Relaxed surfaces of LaNb7S16 (Pmma)

Miller indices refer to the conventional cell with roughly a = 12.1 Å, b = 13.9 Å, c = 5.8 Å. A slab's termination, or an adsorbate's site, needn't be the most stable one. Unless it was free, the lattice is the bulk crystal's, which may come from another functional.

A (100) slab (4 La, 28 Nb and 64 S atoms), relaxed in r2SCAN+rVV10 with the first 32 atoms held:
96
Lattice="5.8958 0 0 0 27.9212 0 0 0 24.9083" pbc="T T F"
S 3.413 0 10.912
S 3.413 13.96 10.912
S 3.96 3.566 10.969
S 0.999 5.353 11.009
S 3.914 6.98 10.971
S 0.999 8.607 11.009
S 3.96 10.394 10.969
S 3.959 17.527 10.969
S 0.998 19.314 11.01
S 3.913 20.941 10.97
S 0.998 22.568 11.01
S 3.959 24.355 10.969
S 0.984 2.113 11.068
S 0.984 11.847 11.068
S 0.983 16.073 11.068
S 0.983 25.809 11.068
S 4.912 2.112 13.84
S 4.912 11.848 13.84
S 4.912 16.074 13.84
S 4.912 25.808 13.84
S 1.937 3.566 13.939
S 4.898 5.353 13.899
S 1.983 6.98 13.938
S 4.898 8.607 13.899
S 1.937 10.394 13.939
S 1.936 17.527 13.939
S 4.897 19.314 13.899
S 1.981 20.941 13.938
S 4.897 22.568 13.899
S 1.936 24.355 13.939
S 2.482 0 13.996
S 2.482 13.961 13.996
S 1.011 2.193 7.798
S 1.011 11.767 7.798
S 1.01 16.153 7.798
S 1.01 25.729 7.798
S 3.263 0 7.922
S 3.96 3.539 7.93
S 1.007 5.359 7.888
S 3.928 6.98 7.91
S 1.007 8.601 7.888
S 3.96 10.422 7.93
S 3.263 13.96 7.922
S 3.959 17.499 7.93
S 1.006 19.32 7.888
S 3.926 20.941 7.91
S 1.006 22.562 7.888
S 3.959 24.382 7.93
La 5.806 0 9.174
La 5.806 13.96 9.174
Nb 2.94 5.282 9.448
Nb 2.94 8.678 9.448
Nb 2.939 19.243 9.448
Nb 2.939 22.639 9.448
Nb 2.771 1.989 9.498
Nb 0.057 3.713 9.457
Nb 0.008 6.98 9.452
Nb 0.057 10.248 9.457
Nb 2.771 11.972 9.498
Nb 2.77 15.95 9.498
Nb 0.056 17.673 9.457
Nb 0.007 20.941 9.452
Nb 0.056 24.209 9.457
Nb 2.77 25.932 9.498
Nb 3.126 1.989 15.41
Nb 3.126 11.971 15.41
Nb 3.125 15.949 15.41
Nb 3.125 25.932 15.41
Nb 5.839 3.712 15.451
Nb 2.957 5.282 15.46
Nb 5.889 6.98 15.456
Nb 2.957 8.678 15.46
Nb 5.839 10.249 15.451
Nb 5.839 17.673 15.451
Nb 2.955 19.243 15.46
Nb 5.887 20.941 15.456
Nb 2.955 22.639 15.46
Nb 5.839 24.209 15.451
La 0.09 0 15.734
La 0.09 13.961 15.734
S 2.632 0 16.987
S 1.937 3.539 16.978
S 4.89 5.359 17.02
S 1.97 6.98 16.998
S 4.89 8.601 17.02
S 1.937 10.422 16.978
S 2.632 13.961 16.987
S 1.936 17.499 16.978
S 4.889 19.32 17.02
S 1.968 20.941 16.999
S 4.889 22.562 17.02
S 1.936 24.383 16.978
S 4.886 2.193 17.11
S 4.886 11.768 17.11
S 4.885 16.154 17.11
S 4.885 25.728 17.11
